Relaxed surfaces of Na4Ni7O16 (P-1)

Miller indices refer to the conventional cell with roughly a = 7.3 Å, b = 7.3 Å, c = 6.9 Å, alpha = 88.3°, beta = 52.9°, gamma = 81.8°. A slab's termination, or an adsorbate's site, needn't be the most stable one. Unless it was free, the lattice is the bulk crystal's, which may come from another functional.

A (101) slab (8 Na, 14 Ni and 32 O atoms), relaxed in r2SCAN+U:
54
Lattice="6.3564 0 0 -0.9805 7.2823 0 0 0 27.5671" pbc="T T F"
O 1.481 4.28 7.468
O 1.396 5.614 7.973
O 4.522 0.15 8.321
Ni 2.84 3.419 8.342
Na 0.572 0.193 8.741
O 2.397 1.638 8.774
Ni 2.951 5.831 8.986
O 4.498 2.939 9.082
Na 0.078 4.172 9.242
Ni 3.95 1.235 9.692
O 2.451 4.269 9.838
O 4.587 5.582 9.881
O 2.443 6.961 10.513
Ni 4.092 3.926 10.635
O 5.588 0.931 10.67
O 3.55 2.285 11.312
Ni 4.112 6.599 11.419
O 5.705 3.607 11.452
Na 1.69 3.557 12.048
Ni 5.193 1.927 12.194
O 3.643 4.926 12.151
O -0.631 6.181 12.155
Na 2.113 0.25 12.527
O 4.538 0.346 12.811
O 0.488 1.809 12.985
Ni 5.285 4.658 13.012
O 4.818 2.923 13.726
O 0.558 4.359 13.841
Ni 0.091 2.625 14.555
O 4.888 5.473 14.582
O 0.838 6.937 14.756
Na 3.263 7.032 15.04
O 6.007 1.101 15.412
O 1.733 2.356 15.416
Ni 0.183 5.356 15.373
Na 3.686 3.725 15.519
Ni 1.264 0.683 16.148
O -0.329 3.675 16.115
O 1.826 4.997 16.256
Ni 1.284 3.357 16.932
O -0.212 6.351 16.897
O 2.933 0.321 17.054
O 0.789 1.7 17.686
O 2.925 3.013 17.729
Ni 1.425 6.047 17.875
Na 5.298 3.11 18.325
O 0.878 4.344 18.485
Ni 2.425 1.451 18.581
O 2.979 5.644 18.793
Na 4.804 7.09 18.826
Ni 2.536 3.863 19.226
O 0.854 7.132 19.246
O 3.98 1.669 19.594
O 3.895 3.002 20.099

A (100) slab (8 Na, 14 Ni and 32 O atoms), relaxed in r2SCAN+U:
54
Lattice="6.9007 0 0 0.2071 7.3451 0 0 0 25.6748" pbc="T T F"
O 1.535 4.524 7.398
O 4.028 5.265 7.549
Ni 2.99 3.819 7.908
Na 6.91 2.96 7.987
O 2.152 2.16 8.156
O 4.564 2.662 8.185
Na 0.629 6.307 8.495
Ni 3.522 1.165 8.637
O 5.028 0.027 8.857
O 2.803 7.009 9.071
Ni 4.227 5.871 9.229
O 3.301 4.278 9.646
O 5.761 4.748 9.574
Ni 4.798 3.213 9.947
O 6.286 2.127 10.287
O 3.804 1.672 10.355
Ni 5.312 0.552 10.667
O 6.91 6.761 10.836
O 4.508 6.402 11.067
Ni 5.968 5.306 11.391
Na 2.18 7.247 11.406
Na 2.563 3.234 11.636
O 4.951 3.739 11.726
O 0.536 4.232 11.787
Ni 6.448 2.615 12.101
O 5.356 1.207 12.354
O 1.063 1.698 12.486
O 6.045 5.647 13.189
O 1.752 6.138 13.321
Ni 0.66 4.73 13.574
O 6.572 3.113 13.887
O 2.157 3.606 13.949
Na 4.545 4.111 14.038
Na 4.927 0.098 14.269
Ni 1.14 2.039 14.284
O 2.6 0.943 14.607
O 0.198 0.584 14.839
Ni 1.796 6.793 15.008
O 3.304 5.673 15.319
O 0.822 5.218 15.388
Ni 2.31 4.133 15.728
O 3.807 3.067 16.029
O 1.347 2.597 16.101
Ni 2.881 1.474 16.445
O 4.305 0.337 16.604
O 2.08 7.318 16.818
Ni 3.585 6.18 17.037
Na 6.479 1.038 17.18
O 2.544 4.683 17.489
O 4.956 5.185 17.519
Na 0.198 4.385 17.688
Ni 4.118 3.526 17.767
O 3.08 2.081 18.126
O 5.573 2.821 18.276

A (110) slab (12 Na, 21 Ni and 48 O atoms), relaxed in r2SCAN+U:
81
Lattice="6.9007 0 0 2.6703 8.6488 0 0 0 29.6233" pbc="T T F"
O 6.691 5.233 7.177
Ni 6.098 6.782 7.686
O 4.78 8.009 7.829
O 1.694 3.265 8.149
O 7.139 8.238 8.195
O 1.565 1.921 8.272
Na 2.651 8.512 8.445
Ni 2.984 0.777 8.626
Na 3.842 4.109 8.688
Ni 7.388 4.607 8.757
O 6.305 6.058 9.319
O 4.07 2.01 9.368
O 8.86 6.573 9.529
Ni 7.34 7.506 9.916
O 5.818 8.588 10.316
O 7.797 4.347 10.458
O 5.642 0.277 10.643
O 3.535 4.724 10.762
Ni 4.121 1.343 11.074
Na 7.341 2.274 11.145
Ni 2.008 5.639 11.105
Na 5.037 6.464 11.197
O 7.437 6.75 11.589
O 2.688 2.296 11.678
O 5.092 2.718 11.85
O 3.016 7.055 11.974
Ni 3.612 3.752 12.31
Ni 8.459 8.125 12.382
O 4.306 0.521 12.8
O 2.154 4.802 12.781
O 6.715 0.929 12.974
O 4.637 5.131 13.141
Na 7.005 5.42 13.542
Ni 5.29 1.888 13.571
Ni 3.137 6.223 13.614
Na 2.021 0.9 13.688
O 8.512 7.158 13.936
O 3.78 2.955 14.021
O 6.267 3.287 14.343
O 4.242 7.436 14.374
Ni 4.786 4.324 14.812
O 5.329 1.212 15.249
O 3.304 5.361 15.28
O 5.791 5.693 15.602
O 1.059 1.491 15.687
Na 7.55 7.749 15.935
Ni 6.434 2.426 16.009
Na 2.566 3.228 16.081
Ni 4.281 6.761 16.053
O 4.935 3.518 16.482
O 2.856 7.72 16.649
O 7.417 3.846 16.842
O 5.265 8.128 16.824
Ni 1.112 0.523 17.241
Ni 5.959 4.897 17.314
O 6.555 1.594 17.649
O 4.479 5.931 17.774
O 6.883 6.353 17.946
O 2.134 1.899 18.034
Na 4.534 2.185 18.427
Ni 7.563 3.01 18.518
Na 2.23 6.375 18.479
Ni 5.45 7.305 18.55
O 6.036 3.925 18.861
O 3.929 8.372 18.98
O 1.774 4.301 19.165
O 3.753 0.061 19.307
Ni 2.231 1.143 19.707
O 0.711 2.076 20.095
O 3.266 2.591 20.304
O 5.501 6.638 20.255
Ni 2.184 4.042 20.867
Na 5.729 4.54 20.935
Ni 6.587 7.872 20.997
Na 6.92 0.137 21.178
O 2.432 0.411 21.428
O 8.006 6.728 21.352
O 7.877 5.384 21.474
O 4.791 0.639 21.794
Ni 3.473 1.866 21.937
O 2.88 3.416 22.447

A (011) slab (12 Na, 21 Ni and 48 O atoms), relaxed in r2SCAN+U:
81
Lattice="7.3504 0 0 -3.1237 9.4338 0 0 0 27.4779" pbc="T T F"
O 1.124 3.292 7.062
Na 0.077 8.2 7.555
O 6.854 1.393 7.877
O 0.352 3.796 8.084
Ni 5.93 3.008 8.188
O 5.182 4.525 8.217
O 2.156 0.585 8.343
Ni 1.13 2.124 8.495
O 1.626 9.247 8.866
Ni 3.717 1.377 9.069
O 2.66 2.825 9.222
Na 3.28 4.999 9.387
O 4.258 8.454 9.378
Ni 6.336 0.574 9.468
O 5.293 2.119 9.646
O -0.414 7.811 9.746
Na -0.965 5.667 9.778
Ni -1.521 9.232 10.021
O 0.546 1.384 10.134
O 2.114 6.938 10.454
Ni 1.086 8.493 10.558
O 3.13 0.546 10.756
O 4.596 6.167 10.962
Ni 3.748 7.766 11.056
O 2.675 9.323 11.138
Na 2.19 2.497 11.472
O 0.195 5.34 11.597
O -2.157 8.683 11.618
Na 6.321 2.097 11.814
O 2.708 4.725 12.07
Ni 1.63 6.296 12.137
O 0.769 7.887 12.251
O 5.346 4.039 12.578
Ni 4.291 5.58 12.656
O 3.247 7.12 12.731
O 0.613 3.25 13.132
Ni -0.453 4.838 13.204
O -1.544 6.277 13.411
Na -1.028 8.519 13.573
O 3.21 2.523 13.651
Ni 2.172 4.075 13.739
O 1.135 5.627 13.827
Na 2.249 9.065 13.905
O 5.889 1.873 14.067
Ni 4.797 3.312 14.274
O 3.732 4.9 14.346
O 1.097 1.03 14.747
Ni 0.054 2.571 14.822
O -1.002 4.111 14.9
O 3.576 0.264 15.227
Ni 2.714 1.854 15.341
O 1.636 3.425 15.408
Na -1.976 6.053 15.664
O 4.149 2.811 15.881
O 3.378 8.901 15.859
Na 2.154 5.653 16.006
O -1.454 8.261 16.34
Ni 0.597 0.384 16.422
O -0.252 1.984 16.516
O 1.214 7.604 16.722
Ni 0.135 9.091 16.919
O 2.23 1.212 17.023
O 3.798 6.766 17.344
Ni 2.742 8.352 17.457
O 4.759 0.34 17.731
Na 5.309 2.483 17.7
O -0.948 6.032 17.832
Ni -1.991 7.576 18.01
Na 1.065 3.151 18.09
O 4.314 9.13 18.1
O 1.685 5.325 18.256
Ni 0.628 6.773 18.409
O -0.405 8.337 18.612
Ni 3.214 6.026 18.983
O 2.189 7.565 19.135
O -0.838 3.625 19.261
Ni -1.585 5.142 19.29
O 3.993 4.355 19.394
O 4.841 6.757 19.601
Na 1.144 9.384 19.923
O 3.221 4.859 20.416

A (1-12) slab (16 Na, 28 Ni and 64 O atoms), relaxed in r2SCAN+U with the first 42 atoms held:
108
Lattice="9.0516 0 0 -3.5371 10.5277 0 0 0 27.1578" pbc="T T F"
Na 8.461 0.001 11.697
O 4.281 4.485 11.925
Na 6.426 5.192 11.879
O 2.652 9.797 12.036
O 5.275 1.94 12.051
O 3.538 7.114 12.053
Ni 4.554 0.173 12.25
Ni 1.89 8.092 12.247
Ni 3.667 2.825 12.294
Ni 2.793 5.433 12.297
O 2.946 1.057 12.493
O 2.032 3.729 12.507
O 1.145 6.412 12.491
O 0.403 9.041 12.619
Na -1.742 8.333 12.665
Na -0.24 2.997 12.847
O 7.469 1.158 13.567
O 6.732 3.703 13.591
O 5.788 6.619 13.583
O 4.82 9.065 13.568
Ni 5.841 2.121 13.813
Ni 4.119 7.321 13.809
Ni 3.212 9.985 13.811
O 4.172 2.823 14.039
O 3.228 5.739 14.031
O 5.14 0.377 14.054
O 2.491 8.284 14.056
Na 1.149 6.445 14.776
O 0.506 0.401 15.004
Na 2.65 1.109 14.958
O -0.237 3.031 15.131
O -1.123 5.713 15.115
O -2.038 8.385 15.129
Ni 7.167 4.009 15.325
Ni 6.294 6.617 15.328
Ni 8.07 1.35 15.375
Ni 5.406 9.269 15.373
O 6.422 2.328 15.569
O 4.686 7.502 15.571
O 3.771 10.173 15.586
Na 3.535 4.25 15.743
O 5.679 4.957 15.697
O 6.709 6.603 7.465
O 5.761 9.304 7.454
O 5.094 3.483 7.715
Ni 5.158 7.585 7.747
O 6.097 0.237 7.881
Ni 5.851 4.954 7.852
O 4.384 5.961 7.908
O 3.553 8.371 7.919
Ni 4.062 10.066 7.893
Na 2.999 4.098 8.287
O -1.066 8.539 8.808
Na 1.048 9.231 8.786
O 1.772 0.674 8.965
O 7.707 2.593 9.011
O 0.933 3.367 8.956
O -0.033 6.002 8.989
Ni 0.162 1.667 9.143
Ni -0.715 4.24 9.172
Ni -1.646 6.883 9.214
Ni -2.521 9.523 9.193
O 8.448 0.012 9.4
Na 5.427 1.893 9.38
O 6.723 5.096 9.419
O 5.769 7.803 9.453
Na 3.5 7.016 9.805
O 4.034 0.173 10.506
O 3.082 2.623 10.484
O 2.185 5.241 10.491
O 1.433 7.779 10.519
Ni 2.365 0.877 10.722
Ni 1.482 3.542 10.733
Ni 0.546 6.194 10.74
O -2.062 9.822 10.936
O 0.761 1.851 11.03
O -0.126 4.453 11.033
O -1.123 6.897 10.965
Na 1.202 9.369 15.604
O 1.976 2.5 16.609
O 1.051 4.998 16.594
O 0.129 7.601 16.575
O -0.644 10.136 16.606
Ni 0.364 3.265 16.896
Ni -0.565 5.903 16.905
Ni -1.468 8.554 16.912
O -0.536 1.677 17.124
O -1.285 4.209 17.144
O -2.174 6.809 17.146
O 5.908 9.262 17.134
O 4.177 1.663 17.743
Na 3.846 8.322 17.67
Na 6.343 1.52 17.755
O 1.568 9.49 17.923
Na 5.769 4.996 18.109
Ni 3.519 0.039 18.227
O 3.387 4.488 18.24
Ni 2.717 2.643 18.255
Ni 1.675 5.273 18.446
Ni 0.783 7.842 18.428
Na 0.395 0.359 18.605
O 1.06 3.491 18.62
O 2.309 6.93 18.578
O -0.794 8.864 18.642
O 0.026 6.125 18.662
O 2.513 9.98 18.818
O 2.359 1.078 19.069
O 3.691 3.789 19.424

A (001) slab (8 Na, 14 Ni and 32 O atoms), relaxed in r2SCAN+U:
54
Lattice="7.3504 0 0 1.0423 7.2737 0 0 0 25.8542" pbc="T T F"
Na 6.56 4.961 7.617
Na 3.148 0.4 8.125
O 1.362 0.021 9.146
O 3.792 2.109 9.146
O 5.436 6.257 9.133
O 6.279 0.955 9.231
O 1.08 2.788 9.199
O 5.838 3.673 9.229
O 3.206 4.666 9.211
O 7.924 5.491 9.233
Ni 0.567 1.267 10.174
Ni 5.267 2.161 10.201
Ni 2.666 3.082 10.158
Ni 7.395 3.985 10.191
Ni 4.758 4.92 10.18
Ni 2.152 5.841 10.191
Ni 6.85 6.732 10.199
O 2.044 1.691 11.135
O 4.923 0.686 11.214
O 6.863 2.491 11.175
O 4.212 3.383 11.15
O 1.604 4.302 11.166
O 6.345 5.192 11.164
O 3.673 5.986 11.182
O 1.097 7.052 11.17
Na 3.131 0.414 12.652
Na 3.225 4.475 12.893
Na 7.37 4 12.961
Na 6.422 0.788 13.202
O 4.63 0.516 14.64
O 2.148 1.423 14.685
O 6.922 2.489 14.672
O 4.25 3.283 14.69
O 1.641 4.173 14.688
O 6.383 5.092 14.704
O 3.732 5.984 14.679
O 1.201 6.784 14.719
Ni 3.746 1.743 15.655
Ni 1.093 2.634 15.663
Ni 5.837 3.555 15.674
Ni 3.2 4.49 15.663
Ni 7.929 5.393 15.697
Ni 5.328 6.314 15.653
Ni 2.678 7.208 15.68
O 3.274 0.247 16.623
O 2.671 2.984 16.621
O 7.389 3.809 16.643
O 4.757 4.802 16.625
O 0.84 1.18 16.708
O 5.159 2.218 16.721
O 2.164 5.687 16.655
O 6.803 6.366 16.708
Na 6.405 0.802 17.729
Na 4.035 3.514 18.237

A (111) slab (12 Na, 21 Ni and 48 O atoms), relaxed in r2SCAN+U:
81
Lattice="6.3564 0 0 2.7018 9.2411 0 0 0 29.8774" pbc="T T F"
O 4.78 8.664 7.213
Ni 2.638 0.997 7.767
O 2.466 2.788 7.945
O 4.983 5.848 8.218
O 4.371 1.347 8.285
O 3.933 5.021 8.3
Na 6.288 0.02 8.543
Ni 4.078 3.235 8.727
Na 7.358 4.6 8.808
Ni 4.948 7.664 8.764
O 2.297 0.237 9.367
O 5.7 3.346 9.486
O 7.255 8.176 9.604
Ni 4.019 0.639 10.003
O 3.608 2.456 10.413
O 4.984 7.197 10.467
O 5.667 1.031 10.761
O 7.193 5.712 10.835
Na 1.645 1.385 11.247
Ni 5.266 2.839 11.175
Ni 6.646 7.423 11.168
Na 3.24 6.044 11.294
O 4.875 4.527 11.736
O 6.265 9.223 11.658
O 6.91 3.203 11.968
O 8.307 7.805 12.089
Ni 6.535 4.973 12.387
Ni 5.213 0.329 12.495
O 6.138 6.728 12.832
O 4.83 2.105 12.903
O 0.503 0.784 13.136
O 1.833 5.303 13.266
Ni 6.468 2.464 13.693
Na 3.749 3.929 13.712
Ni 7.789 7.117 13.716
Na 4.802 8.542 13.849
O 7.256 8.825 14.025
O 6.07 4.289 14.107
O 1.762 2.854 14.496
O 3.051 7.278 14.515
Ni 1.351 4.621 14.939
O 6.007 1.963 15.363
O 7.297 6.387 15.382
O 2.988 4.952 15.77
O 1.802 0.416 15.852
Na 4.256 0.699 16.028
Ni 1.269 2.124 16.161
Na 5.31 5.312 16.165
Ni 2.59 6.777 16.184
O 7.226 3.938 16.612
O 8.555 8.457 16.741
O 2.921 2.513 17.045
O 4.228 7.137 16.975
Ni 3.845 8.912 17.383
Ni 2.523 4.268 17.491
O 0.751 1.436 17.788
O 2.149 6.038 17.91
O 4.183 4.714 18.141
O 2.793 0.018 18.22
Na 5.818 3.197 18.584
Na 7.413 7.856 18.63
Ni 2.413 1.818 18.71
Ni 3.793 6.402 18.702
O 1.865 3.529 19.042
O 3.391 8.211 19.117
O 4.074 2.044 19.41
O 5.45 6.785 19.464
Ni 5.039 8.602 19.874
O 1.803 1.065 20.273
O 3.358 5.895 20.391
O 6.762 9.005 20.51
Ni 4.11 1.577 21.113
Na 1.7 4.641 21.069
Ni 4.98 6.007 21.15
Na 2.77 9.221 21.335
O 5.125 4.22 21.577
O 4.687 7.895 21.592
O 4.075 3.393 21.66
O 6.592 6.454 21.933
Ni 6.42 8.244 22.111
O 4.279 0.577 22.664

A (1-20) slab (16 Na, 28 Ni and 64 O atoms), relaxed in r2SCAN+U:
108
Lattice="6.9007 0 0 2.1815 14.7738 0 0 0 26.3697" pbc="T T F"
O 3.013 0.936 7.496
O 5.197 8.274 7.596
O 7.23 6.898 7.899
Na 6.258 12.577 8.04
Ni 3.279 2.512 8.22
O 4.699 7.127 8.178
O 4.1 13.288 8.217
Na 2.468 6.263 8.277
Ni 6.874 8.593 8.365
O 5.988 4.626 8.569
O 6.739 10.374 8.595
O 3.4 4.218 8.849
O 8.394 12.406 8.783
Ni 2.189 0.117 8.89
Ni 8.444 10.58 8.983
O 3.255 10.853 9
O 4.822 2.249 9.244
Ni 6.118 6.312 9.167
O 1.623 8.679 9.324
O 2.226 1.899 9.596
Na 4.044 8.923 9.635
Ni 3.124 12.527 9.62
Ni 4.917 3.987 9.872
Na 6.854 1.528 10.016
O 6.206 8.062 9.974
O 5.808 14.581 10.013
O 7.612 6.025 10.293
O 3.264 14.308 10.278
O 5.06 5.694 10.618
Ni 3.771 1.545 10.701
Na 1.889 4.013 10.664
O 4.627 12.218 10.746
O 6.414 3.63 11.012
Ni 7.737 7.862 10.959
Na 6.83 11.464 11.202
O 2.195 12.05 11.156
O 3.908 3.264 11.365
Ni 4.773 13.96 11.428
O 3.54 9.821 11.608
O 5.287 1.281 11.658
Ni 6.567 5.353 11.697
O 7.788 9.455 11.864
O 2.632 0.927 11.954
O 2.315 7.498 12.051
Ni 3.603 11.547 12.151
O 6.747 7.084 12.388
O 6.195 13.424 12.438
Na 8.411 14.077 12.355
Ni 5.377 2.92 12.452
Na 4.345 6.691 12.728
O 1.153 4.976 12.771
Ni 2.413 9.169 12.844
O 3.786 13.306 12.852
O 5.532 4.689 13.097
O 5.11 11.165 13.272
O 6.856 2.548 13.517
Ni 1.329 6.685 13.526
Na 6.297 9.163 13.642
O 2.588 10.878 13.599
O 4.448 2.43 13.931
Ni 5.265 12.934 13.918
Na 2.232 1.778 14.014
O 3.895 8.77 13.981
Ni 7.039 4.308 14.219
O 1.427 8.356 14.318
O 5.828 0.154 14.416
O 2.854 6.399 14.506
Ni 4.076 10.501 14.673
O 5.355 14.574 14.712
O 7.103 6.033 14.762
Ni 5.869 1.894 14.941
O 6.734 12.59 15.005
O 1.547 3.804 15.214
Na 3.812 4.39 15.168
Ni 2.905 7.992 15.411
O 4.229 12.224 15.358
O 6.016 3.636 15.623
Na 1.853 11.841 15.706
Ni 6.872 14.309 15.669
O 5.582 10.16 15.752
O 0.478 1.546 16.092
O 3.031 9.829 16.077
O 4.834 1.273 16.357
O 4.437 7.792 16.395
Na 3.788 14.326 16.354
Ni 5.725 11.867 16.498
Ni 0.617 3.327 16.749
Na 6.598 6.931 16.735
O 8.416 13.955 16.774
O 2.118 7.175 17.046
O 5.82 13.605 17.126
Ni 4.524 9.542 17.203
O 7.387 5.001 17.37
Ni 2.198 5.275 17.386
Ni 6.271 0.963 17.48
O 7.242 11.636 17.521
O 2.248 3.448 17.586
O 3.903 5.48 17.774
O 4.654 11.228 17.801
Ni 3.769 7.261 18.004
Na 8.174 9.591 18.092
O 6.542 2.566 18.152
O 5.944 8.727 18.192
Ni 7.363 13.342 18.15
Na 4.384 3.277 18.33
O 3.412 8.956 18.471
O 5.445 7.58 18.774
O 5.448 0.144 18.873

A (1-10) slab (12 Na, 21 Ni and 48 O atoms), relaxed in r2SCAN+U with the first 34 atoms held:
81
Lattice="6.9007 0 0 -2.2561 10.0882 0 0 0 27.3082" pbc="T T F"
O 2.608 1.804 11.471
O 3.805 4.362 11.458
O 4.969 6.936 11.469
O -0.699 9.373 11.624
Na 4.912 0.901 11.675
O 1.316 3.984 11.709
O 2.474 6.497 11.701
O 0.208 1.602 11.847
O 3.583 8.9 11.816
Na 0.117 6.026 11.911
Ni 1.614 0.775 12.646
Ni -1.794 8.365 12.642
Ni 2.823 3.297 12.657
Ni 3.975 5.795 12.661
Na 2.064 8.134 13.391
O 4.23 2.47 13.455
O 5.499 5.26 13.487
O 3.121 0.088 13.594
Na -0.474 3.171 13.628
O -0.292 7.663 13.601
O 2.881 4.787 13.679
O 1.829 2.268 13.832
O 4.113 7.224 13.834
O -1.623 9.798 13.845
Ni 3.296 1.582 14.747
Ni -1.322 6.561 14.769
Ni -0.141 9.116 14.758
O 4.762 0.92 15.682
O 0.145 5.876 15.684
O 1.342 8.434 15.672
O 5.994 3.357 15.837
O 2.266 0.481 15.915
Na 2.449 4.972 15.888
O -1.147 8.055 15.922
O 1.322 5.531 7.354
O 5.226 3.128 7.533
O 5.895 4.385 7.454
O 0.589 8.031 7.544
O 5.505 0.621 7.677
Na 5.314 6.818 7.674
O 1.039 9.359 7.714
Na 3.096 1.689 7.765
Ni 6.425 1.939 8.391
Ni 0.562 4.321 8.467
Ni 1.676 6.877 8.514
Ni 2.781 9.21 8.457
O 4.312 8.496 9.137
O 1.038 1.267 9.152
O 3.264 6.109 9.343
O 2.166 3.63 9.353
Na 4.57 4.199 9.389
Na -0.52 9.271 9.475
O -0.301 3.214 9.676
O 0.764 5.747 9.749
O 1.958 8.231 9.743
Ni 1.151 2.504 10.531
Ni 2.296 5.052 10.546
Ni 3.478 7.588 10.525
O 3.374 2.885 16.014
O 4.624 5.672 16.025
Na 6.804 0.061 16.102
Ni -0.894 4.845 16.85
Ni 4.883 2.374 16.888
Ni 0.368 7.384 16.865
Ni 1.503 9.866 16.858
Na 1.809 2.13 17.559
O 1.786 6.57 17.682
Na 4.005 7.243 17.663
O 3.052 9.328 17.659
O 0.606 4.128 17.772
O 0.448 8.853 17.923
O 3.841 1.211 18.015
O 6.366 1.712 18.021
O 4.923 3.86 17.964
O -0.642 6.367 18.024
Ni 0.832 5.568 18.828
Ni 5.351 0.478 18.933
Ni -0.28 3.174 19.179
O 0.383 4.538 20.123
O 5.615 1.145 20.509
O 6.222 2.302 20.686

A (120) slab (16 Na, 28 Ni and 64 O atoms), relaxed in r2SCAN+U with the first 36 atoms held:
108
Lattice="6.9007 0 0 -1.7672 12.819 0 0 0 27.9763" pbc="T T F"
Ni 3.133 6.205 11.941
O 5.341 11.268 12.035
O 1.061 1.057 12.055
Ni 4.786 3.994 12.33
O 0.841 11.606 12.297
O 0.062 9.201 12.363
O 1.609 6.931 12.606
O 2.463 9.539 12.625
Ni 6.438 1.782 12.719
Na 2.58 2.483 13.072
O 4.227 7.042 13.104
Ni -0.626 12.395 13.125
O 3.303 4.781 13.155
Na 4.659 9.252 13.288
O 4.937 2.612 13.571
O 5.791 4.966 13.569
Ni 1.056 10.189 13.573
O 6.576 0.388 13.934
O 0.532 2.769 14.042
O 2.171 0.545 14.405
Ni 4.285 5.787 14.404
O -0.451 11.01 14.407
Na 0.682 6.724 14.689
O 2.038 11.194 14.822
Na 4.527 0.674 14.905
Ni 5.966 3.581 14.851
O 1.113 8.933 14.873
Ni 0.669 1.374 15.257
O 2.878 6.437 15.351
O 3.732 9.045 15.371
O 5.279 6.775 15.613
Ni 0.555 11.982 15.646
O 4.499 4.37 15.679
O 6.047 2.1 15.922
O -0.001 4.707 15.941
Ni 2.208 9.77 16.035
O -0.986 12.584 7.579
O 0.389 10.199 7.795
O -0.111 7.345 7.915
Na 2.59 10.429 7.906
O 0.71 6.272 8.12
Ni 3.732 2.44 8.233
Na 0.284 3.973 8.267
Ni 6.248 0.418 8.396
O 2.174 8.272 8.43
O 2.483 3.631 8.491
Ni -0.967 11.06 8.56
O 3.514 5.952 8.693
O 4.956 3.571 8.897
O 4.208 11.567 8.908
O 4.589 1.031 8.96
Ni 0.552 8.828 8.992
O -0.042 1.81 9.289
Ni 2.059 6.766 9.406
Na 5.025 7.415 9.585
O -1.045 9.584 9.726
Ni 3.542 4.486 9.761
O -0.169 11.915 9.883
Na 2.03 1.269 10.098
Ni 5.345 2.224 10.229
O 0.577 7.49 10.287
O 1.39 9.867 10.297
O 2.107 5.272 10.59
O 3.052 7.612 10.769
O 3.772 2.999 11.047
O 4.624 5.366 11.066
Ni -0.141 10.598 11.09
Na 3.203 11.502 11.135
O 5.418 0.933 11.499
O 6.267 3.235 11.512
Na 0.062 5.584 11.616
Ni 1.553 8.431 11.551
Ni 3.788 7.544 16.425
Na 5.278 10.392 16.361
O 1.69 2.223 16.477
O -0.926 12.741 16.464
Na 2.138 4.474 16.841
O 3.336 0.158 16.93
Ni 5.482 5.378 16.887
O 0.716 10.609 16.911
O 2.289 8.364 17.208
O 3.234 10.703 17.386
Ni 1.763 0.932 17.748
O 3.951 6.109 17.68
O 4.764 8.485 17.69
Na 5.077 1.888 17.878
O 5.509 4.061 18.093
Ni 1.799 11.49 18.215
O -0.515 6.391 18.25
Na 0.315 8.56 18.391
Ni 3.282 9.21 18.571
O 0.249 1.347 18.687
O 2.519 2.125 19.016
Ni 4.788 7.148 18.985
O 1.133 4.409 19.068
O 0.385 12.405 19.079
O 1.826 10.024 19.284
Ni -0.593 4.916 19.416
O 3.167 7.703 19.546
O 2.858 12.345 19.486
Ni 0.859 2.738 19.58
Ni 3.376 0.717 19.743
Na 5.056 12.003 19.709
O 4.631 9.704 19.856
Na 2.751 5.547 20.07
O 5.452 8.631 20.061
O 4.952 5.777 20.181
O 6.327 3.391 20.397

A (211) slab (12 Na, 21 Ni and 48 O atoms), relaxed in r2SCAN+U with the first 31 atoms held:
81
Lattice="9.0516 0 0 3.2407 9.3942 0 0 0 24.9739" pbc="T T F"
O 4.527 5.206 10.665
Na 6.426 9.253 10.653
Na 9.346 3.83 10.871
O 11.244 7.876 10.86
Ni 3.926 3.463 11.185
O 6.721 6.84 11.156
O 1.04 0.034 11.34
O 8.915 8.499 11.538
Ni 6.155 5.14 11.656
O 3.491 1.815 11.803
O 7.843 0.745 11.976
Ni 8.329 6.762 12.069
O 5.574 3.452 12.182
Na 3.184 6.251 12.34
O 7.824 5.047 12.388
Ni 10.524 8.429 12.487
Na 5.571 1.212 12.634
O 0.932 2.416 12.586
O 3.181 4.012 12.792
Ni 0.426 0.701 12.904
O 9.964 6.719 12.997
O 5.264 5.649 13.171
Ni 2.6 2.323 13.318
O 3.081 8.359 13.436
O 7.715 7.43 13.634
O 2.034 0.624 13.818
Ni 4.829 4 13.789
Na 8.461 3.634 14.103
O 9.803 8.981 14.114
O 4.228 2.257 14.309
Na 5.57 7.605 14.321
O 6.631 4.491 7.614
O 1.555 3.12 7.804
O 7.621 5.401 7.779
Na 6.073 8.469 7.793
O 3.735 4.686 8.077
O 10.06 7.336 8.131
Ni 11.375 8.441 8.155
Na 10.524 5.247 8.425
Ni 1.074 1.543 8.468
O 2.81 1.252 8.617
Ni 3.179 3.069 8.603
O 5.673 6.515 8.803
O 3.837 9.187 8.768
Na 6.864 2.385 8.87
Ni 5.283 4.778 9.04
O 7.851 8.021 9.105
O 7.098 0.117 9.18
O 4.782 2.983 9.532
Ni 7.336 6.304 9.469
O 8.925 1.909 9.703
Ni 9.534 7.909 9.819
O 6.858 4.604 10.033
O 2.449 3.598 10.154
Ni 8.628 0.211 10.339
O 9.031 6.214 10.342
O 8.776 1.25 14.632
Ni 9.179 7.252 14.635
O 6.307 3.865 14.82
O 1.897 2.859 14.941
Ni 11.513 8.949 15.154
O 8.882 5.555 15.271
O 3.973 4.48 15.442
Ni 1.419 1.16 15.505
O 10.708 7.346 15.794
Ni 3.473 2.686 15.934
O 4.145 8.837 15.868
Na 1.891 5.078 16.104
O 3.082 0.949 16.171
O 8.159 7.671 16.206
Ni 5.576 4.394 16.37
O 5.946 6.211 16.357
Na 7.283 2.216 16.549
Ni 7.681 5.92 16.506
O 7.747 0.127 16.843
Ni 9.673 8.417 16.819
O 5.02 2.777 16.897
O 1.134 2.062 17.195
O 7.2 4.343 17.17
Na 5.923 8.388 17.181
O 2.124 2.973 17.36
